Computed properties of Sc3C2Br (P-3m1)

This crystal was built from Sc3C2Cl (P-3m1; itself a randomly generated crystal) by replacing Cl by Br.

r2SCAN: meta-GGA DFT (VASP), gave the structure
G0W0@PBE: many-body GW (ABINIT), at the r2SCAN geometry
PBEsol: plane-wave DFT (VASP), relaxed for itself

Computing times, on virtual CPUs of a shared Intel Xeon server
Method | k-points | One run
r2SCAN (VASP) | 9×9×3 | not given
PBEsol (VASP) | 9×9×3 | not given
TASK (GPAW) | 9×9×3 | 3 min on 2 CPUs
HSE06 (Quantum ESPRESSO) | 5×5×2 | not given
G0W0@PBE (ABINIT) | 4×4×1 | not given
One run is the wall time to compute the 6-atom cell from scratch, at fixed geometry with those k-points, plus any analysis of its bands, orbitals and charges, which differs between methods.

The G0W0@PBE gap is rough, as its k-mesh is coarse. The formation energy's elemental references include the Br2 molecule and diamond-cubic C.

The crystal is trigonal (P-3m1). Its primitive cell in extended XYZ format, in Å:
6
Lattice="3.4371 0 0 -1.7186 2.9766 0 0 0 9.3103" pbc="T T T"
C 1.719 0.992 6.105
C 0 1.984 3.205
Br 0 0 0
Sc 0 0 4.655
Sc 0 1.984 7.108
Sc 1.719 0.992 2.203

Property | Method and value
Band gap (eV) | r2SCAN gives 0.86, G0W0@PBE gives 0.96, PBEsol gives 0.43
Formation energy (eV/atom) | r2SCAN gives −1.137, PBEsol gives −0.965
Volume per atom (Å³) | r2SCAN gives 15.88, PBEsol gives 15.36
Bulk modulus (GPa) | PBEsol gives 107
Harmonic-mean electron mass (m_e) | r2SCAN gives 0.501, PBEsol gives 0.340
Shear modulus (GPa) | PBEsol gives 71

In r2SCAN the gap is nearly direct; the valence edge is mainly Sc d and C p; the conduction edge is mainly Sc d. The hybrid HSE06 in the program Quantum ESPRESSO disagrees on the band gap, giving 1.32 eV. The machine-learned potential SevenNet-0 disagrees on the shear modulus, giving 47 GPa.

At 0 K, r2SCAN finds no imaginary vibration at the zone centre.